Relaxed structures from a DFT study of these cases:
- the etch step (*Si)2(*SiH)GeH + F2(g) → (*Si)2GeHF + *SiHF (F2 breaking the Ge-Si dimer bond) on Si0.5Ge0.5(100)-(2×1), with one H on each dimer atom
- the etch step F2(g) → 2 F (together on its neighbour Si), with the surface's Ge-Si and Si-H parted (the first reaction of F2 near the Ge-Si dimer bond of (*Si)2(*SiH)GeH) on Si0.5Ge0.5(100)-(2×1), with one H on each dimer atom

They can include metastable forms and reference structures, such as a clean host or a free molecule. Learned potentials proposed many of the starting structures, and made any amorphous part.

A slab (F2Ge28H24Si28), relaxed in r2SCAN+rVV10 with the first 32 atoms held:
82
Lattice="11.0667 0 0 0 11.0667 0 0 0 27.5" pbc="T T F"
H 3.598 0.842 6.015
H 9.121 0.841 6.005
H 4.704 1.916 6.021
H 10.257 1.954 6.036
H 0.807 3.582 6.037
H 6.372 3.599 6.017
H 1.93 4.685 6.029
H 7.483 4.721 6.046
H 9.133 6.326 6.044
H 3.584 6.371 6
H 4.724 7.489 6.036
H 10.237 7.505 6.044
H 0.831 9.102 6.049
H 6.342 9.119 6.042
H 1.928 10.234 6.017
H 7.467 10.225 6.018
Ge 2.767 0 6.959
Ge 8.3 0 6.959
Si 0 2.767 6.959
Ge 5.533 2.767 6.959
Ge 2.767 5.533 6.959
Si 8.3 5.533 6.959
Si 0 8.3 6.959
Si 5.533 8.3 6.959
Si 1.383 1.383 8.343
Ge 6.917 1.383 8.343
Si 4.15 4.15 8.343
Ge 9.683 4.15 8.343
Si 1.383 6.917 8.343
Si 6.917 6.917 8.343
Ge 4.15 9.683 8.343
Ge 9.683 9.683 8.343
Si 2.727 2.804 9.673
Si 0.054 5.509 9.702
Ge 5.55 5.529 9.722
Ge 2.737 8.286 9.741
Si 8.253 8.308 9.689
Si 5.55 11.047 9.716
Ge 0.003 0.027 9.76
Ge 8.325 2.758 9.785
Ge 4.118 1.382 10.987
Ge 9.663 6.899 10.977
Si 1.372 4.125 11.132
Si 6.953 4.183 11.097
Si 1.374 9.679 11.094
Si 9.709 1.394 11.187
Ge 4.167 6.928 11.182
Ge 6.904 9.669 11.177
Ge 5.54 2.778 12.366
Si 8.322 5.574 12.406
Ge 11.012 8.285 12.415
Si 2.766 11.05 12.36
Si 0.029 2.731 12.538
Ge 8.336 0.03 12.615
Ge 2.758 5.505 12.578
Si 5.508 8.307 12.624
Si 1.457 1.292 13.809
Ge 9.654 4.185 13.841
Si 6.944 6.841 13.84
Si 4.081 9.786 13.848
Ge 6.816 1.44 13.941
Ge 4.223 4.083 13.933
Ge 1.328 6.974 13.925
Si 9.778 9.671 13.905
Si 4.985 0.467 15.128
Ge 3.255 2.187 15.123
Si 6.059 5.067 15.119
Ge 2.27 8.881 15.134
Si 0.521 10.606 15.079
Ge 7.778 3.318 15.165
Si 0.091 5.414 15.215
Ge 8.234 8.359 15.176
F 6.993 9.57 15.591
H 1.043 4.457 15.845
F 10.364 6.119 16.427
H 5.264 0.126 16.546
H 5.717 5.482 16.51
H 0.171 11.018 16.469
H 2.812 2.543 16.55
H 8.188 2.982 16.606
H 8.662 7.883 16.562
H 2.661 8.537 16.578

A slab (F2Ge28H24Si28), relaxed in r2SCAN+rVV10 with the first 32 atoms held:
82
Lattice="11.0667 0 0 0 11.0667 0 0 0 27.5" pbc="T T F"
H 3.598 0.842 6.015
H 9.121 0.841 6.005
H 4.704 1.916 6.021
H 10.257 1.954 6.036
H 0.807 3.582 6.037
H 6.372 3.599 6.017
H 1.93 4.685 6.029
H 7.483 4.721 6.046
H 9.133 6.326 6.044
H 3.584 6.371 6
H 4.724 7.489 6.036
H 10.237 7.505 6.044
H 0.831 9.102 6.049
H 6.342 9.119 6.042
H 1.928 10.234 6.017
H 7.467 10.225 6.018
Ge 2.767 0 6.959
Ge 8.3 0 6.959
Si 0 2.767 6.959
Ge 5.533 2.767 6.959
Ge 2.767 5.533 6.959
Si 8.3 5.533 6.959
Si 0 8.3 6.959
Si 5.533 8.3 6.959
Si 1.383 1.383 8.343
Ge 6.917 1.383 8.343
Si 4.15 4.15 8.343
Ge 9.683 4.15 8.343
Si 1.383 6.917 8.343
Si 6.917 6.917 8.343
Ge 4.15 9.683 8.343
Ge 9.683 9.683 8.343
Si 2.721 2.81 9.677
Si 0.054 5.509 9.707
Ge 5.556 5.524 9.723
Ge 2.735 8.285 9.738
Si 8.257 8.305 9.69
Si 5.546 11.05 9.711
Ge 0.007 0.022 9.761
Ge 8.328 2.759 9.783
Ge 4.115 1.385 10.982
Ge 9.665 6.899 10.987
Si 1.368 4.129 11.146
Si 6.966 4.185 11.103
Si 1.371 9.667 11.101
Si 9.723 1.406 11.177
Ge 4.154 6.913 11.17
Ge 6.9 9.671 11.164
Ge 5.537 2.783 12.358
Si 8.326 5.58 12.425
Ge 11.011 8.277 12.438
Si 2.76 11.053 12.353
Ge 8.338 0.044 12.583
Si 0.017 2.743 12.556
Ge 2.746 5.519 12.596
Si 5.489 8.305 12.592
Si 1.461 1.291 13.812
Si 6.911 6.857 13.819
Si 4.07 9.773 13.828
Ge 6.832 1.451 13.921
Ge 4.226 4.081 13.933
Ge 9.654 4.207 13.889
Si 9.767 9.7 13.885
Ge 1.308 6.969 13.98
Si 5.007 0.447 15.091
Ge 3.274 2.17 15.129
Si 6.054 5.077 15.12
Ge 8.31 8.284 15.128
Ge 2.265 8.89 15.143
Si 0.513 10.612 15.081
Ge 7.769 3.325 15.176
H 1.339 4.185 15.227
Si 0.272 5.231 15.232
F 9.402 7.15 15.943
H 7.574 8.976 16.289
H 5.365 0.029 16.478
H 5.705 5.494 16.509
H 0.159 11.029 16.469
H 2.859 2.499 16.57
H 8.151 2.972 16.621
H 2.674 8.576 16.589
F 11.05 5.421 16.79

A slab (F2Ge28H24Si28), relaxed in r2SCAN+rVV10 with the first 32 atoms held:
82
Lattice="11.0667 0 0 0 11.0667 0 0 0 25" pbc="T T F"
H 3.598 0.842 6.015
H 9.121 0.841 6.005
H 4.704 1.916 6.021
H 10.257 1.954 6.036
H 0.807 3.582 6.037
H 6.372 3.599 6.016
H 1.93 4.685 6.029
H 7.483 4.721 6.046
H 9.133 6.326 6.044
H 3.584 6.371 6
H 4.724 7.489 6.036
H 10.237 7.505 6.044
H 0.831 9.102 6.049
H 6.342 9.119 6.042
H 1.928 10.234 6.016
H 7.467 10.225 6.018
Ge 2.767 0 6.959
Ge 8.3 0 6.959
Si 0 2.767 6.959
Ge 5.533 2.767 6.959
Ge 2.767 5.533 6.959
Si 8.3 5.533 6.959
Si 0 8.3 6.959
Si 5.533 8.3 6.959
Si 1.383 1.383 8.343
Ge 6.917 1.383 8.343
Si 4.15 4.15 8.343
Ge 9.683 4.15 8.343
Si 1.383 6.917 8.343
Si 6.917 6.917 8.343
Ge 4.15 9.683 8.343
Ge 9.683 9.683 8.343
Si 2.727 2.804 9.673
Si 0.054 5.509 9.702
Ge 5.55 5.529 9.722
Ge 2.737 8.286 9.741
Si 8.253 8.308 9.689
Si 5.55 11.047 9.716
Ge 0.003 0.027 9.76
Ge 8.325 2.758 9.785
Ge 4.118 1.382 10.987
Ge 9.663 6.899 10.977
Si 1.372 4.125 11.132
Si 6.953 4.183 11.097
Si 1.374 9.679 11.094
Si 9.709 1.394 11.187
Ge 4.167 6.928 11.182
Ge 6.904 9.669 11.177
Ge 5.54 2.778 12.366
Si 8.322 5.574 12.406
Ge 11.012 8.285 12.415
Si 2.766 11.05 12.36
Si 0.029 2.731 12.538
Ge 8.336 0.03 12.615
Ge 2.758 5.505 12.578
Si 5.508 8.307 12.624
Si 1.457 1.292 13.809
Ge 9.654 4.185 13.841
Si 6.944 6.841 13.84
Si 4.081 9.786 13.848
Ge 6.816 1.44 13.941
Ge 4.223 4.083 13.933
Ge 1.328 6.974 13.925
Si 9.778 9.671 13.905
Si 4.985 0.467 15.128
Ge 3.255 2.187 15.123
Si 6.059 5.067 15.119
Ge 2.27 8.881 15.134
Si 0.521 10.606 15.079
Ge 7.778 3.318 15.165
Si 0.091 5.414 15.215
Ge 8.234 8.359 15.176
F 6.993 9.57 15.59
H 1.043 4.457 15.846
F 10.364 6.119 16.427
H 5.264 0.126 16.546
H 5.717 5.482 16.51
H 0.171 11.018 16.469
H 2.812 2.543 16.55
H 8.188 2.982 16.606
H 8.662 7.884 16.562
H 2.661 8.537 16.578

A slab (F2Ge28H24Si28), relaxed in r2SCAN+rVV10 with the first 32 atoms held:
82
Lattice="11.0667 0 0 0 11.0667 0 0 0 25" pbc="T T F"
H 3.598 0.842 6.015
H 9.121 0.841 6.005
H 4.704 1.916 6.021
H 10.257 1.954 6.036
H 0.807 3.582 6.037
H 6.372 3.599 6.016
H 1.93 4.685 6.029
H 7.483 4.721 6.046
H 9.133 6.326 6.044
H 3.584 6.371 6
H 4.724 7.489 6.036
H 10.237 7.505 6.044
H 0.831 9.102 6.049
H 6.342 9.119 6.042
H 1.928 10.234 6.016
H 7.467 10.225 6.018
Ge 2.767 0 6.959
Ge 8.3 0 6.959
Si 0 2.767 6.959
Ge 5.533 2.767 6.959
Ge 2.767 5.533 6.959
Si 8.3 5.533 6.959
Si 0 8.3 6.959
Si 5.533 8.3 6.959
Si 1.383 1.383 8.343
Ge 6.917 1.383 8.343
Si 4.15 4.15 8.343
Ge 9.683 4.15 8.343
Si 1.383 6.917 8.343
Si 6.917 6.917 8.343
Ge 4.15 9.683 8.343
Ge 9.683 9.683 8.343
Si 2.721 2.81 9.677
Si 0.054 5.509 9.707
Ge 5.556 5.524 9.723
Ge 2.735 8.285 9.738
Si 8.257 8.305 9.69
Si 5.546 11.05 9.711
Ge 0.007 0.022 9.761
Ge 8.328 2.759 9.783
Ge 4.115 1.385 10.982
Ge 9.665 6.899 10.987
Si 1.368 4.129 11.146
Si 6.966 4.185 11.103
Si 1.371 9.667 11.101
Si 9.723 1.406 11.177
Ge 4.154 6.913 11.17
Ge 6.9 9.671 11.164
Ge 5.537 2.783 12.358
Si 8.326 5.58 12.425
Ge 11.011 8.277 12.438
Si 2.76 11.053 12.353
Ge 8.338 0.044 12.583
Si 0.018 2.743 12.556
Ge 2.746 5.519 12.596
Si 5.489 8.305 12.592
Si 1.461 1.291 13.812
Si 6.911 6.857 13.819
Si 4.07 9.773 13.828
Ge 6.832 1.451 13.921
Ge 4.226 4.081 13.933
Ge 9.654 4.207 13.889
Si 9.767 9.7 13.885
Ge 1.308 6.969 13.98
Si 5.007 0.447 15.091
Ge 3.274 2.17 15.129
Si 6.054 5.077 15.12
Ge 8.31 8.284 15.128
Ge 2.265 8.89 15.143
Si 0.513 10.612 15.081
Ge 7.769 3.325 15.176
H 1.339 4.185 15.227
Si 0.272 5.231 15.232
F 9.402 7.15 15.944
H 7.574 8.976 16.289
H 5.365 0.029 16.478
H 5.705 5.494 16.509
H 0.159 11.029 16.469
H 2.859 2.499 16.57
H 8.151 2.972 16.62
H 2.674 8.576 16.589
F 11.05 5.421 16.79

A slab (F2Ge28H24Si28), relaxed in r2SCAN+rVV10 with the first 32 atoms held:
82
Lattice="11.0667 0 0 0 11.0667 0 0 0 25" pbc="T T F"
H 3.598 0.842 6.015
H 9.121 0.841 6.005
H 4.704 1.916 6.021
H 10.257 1.954 6.036
H 0.807 3.582 6.037
H 6.372 3.599 6.016
H 1.93 4.685 6.029
H 7.483 4.721 6.046
H 9.133 6.326 6.044
H 3.584 6.371 6
H 4.724 7.489 6.036
H 10.237 7.505 6.044
H 0.831 9.102 6.049
H 6.342 9.119 6.042
H 1.928 10.234 6.016
H 7.467 10.225 6.018
Ge 2.767 0 6.959
Ge 8.3 0 6.959
Si 0 2.767 6.959
Ge 5.533 2.767 6.959
Ge 2.767 5.533 6.959
Si 8.3 5.533 6.959
Si 0 8.3 6.959
Si 5.533 8.3 6.959
Si 1.383 1.383 8.343
Ge 6.917 1.383 8.343
Si 4.15 4.15 8.343
Ge 9.683 4.15 8.343
Si 1.383 6.917 8.343
Si 6.917 6.917 8.343
Ge 4.15 9.683 8.343
Ge 9.683 9.683 8.343
Si 2.723 2.811 9.671
Si 0.054 5.508 9.704
Ge 5.547 5.526 9.721
Ge 2.732 8.286 9.736
Si 8.263 8.305 9.682
Si 5.547 11.052 9.709
Ge -0.001 0.035 9.77
Ge 8.33 2.747 9.793
Ge 4.117 1.389 10.977
Ge 9.657 6.895 10.977
Si 1.359 4.111 11.136
Si 6.956 4.18 11.09
Si 1.376 9.681 11.093
Si 9.73 1.412 11.227
Ge 4.139 6.91 11.177
Ge 6.912 9.67 11.153
Si 2.762 0.002 12.348
Ge 5.548 2.771 12.359
Si 8.338 5.545 12.401
Ge 11.047 8.25 12.411
Ge 8.336 0.012 12.623
Si 0.012 2.787 12.603
Ge 2.738 5.478 12.591
Si 5.482 8.327 12.569
Si 1.453 1.294 13.816
Si 6.875 6.822 13.754
Si 4.095 9.808 13.814
Ge 6.861 1.475 13.944
Ge 4.228 4.066 13.933
Ge 9.768 4.367 13.942
Si 9.828 9.651 13.902
Ge 1.342 6.946 13.964
Si 5.022 0.473 15.096
Ge 3.263 2.173 15.139
Ge 7.847 3.374 15.132
Si 6.062 5.061 15.106
Ge 8.326 8.185 15.051
Ge 2.321 8.878 15.108
Si 0.561 10.588 15.1
Si 10.98 5.935 15.597
F 9.327 6.593 15.748
H 0.273 4.748 16.419
H 7.854 8.611 16.449
H 5.358 0.031 16.482
H 5.719 5.52 16.483
H 2.75 8.57 16.546
H 0.191 10.997 16.485
H 2.846 2.519 16.577
H 8.147 3.021 16.601
F 0.307 7.059 16.736
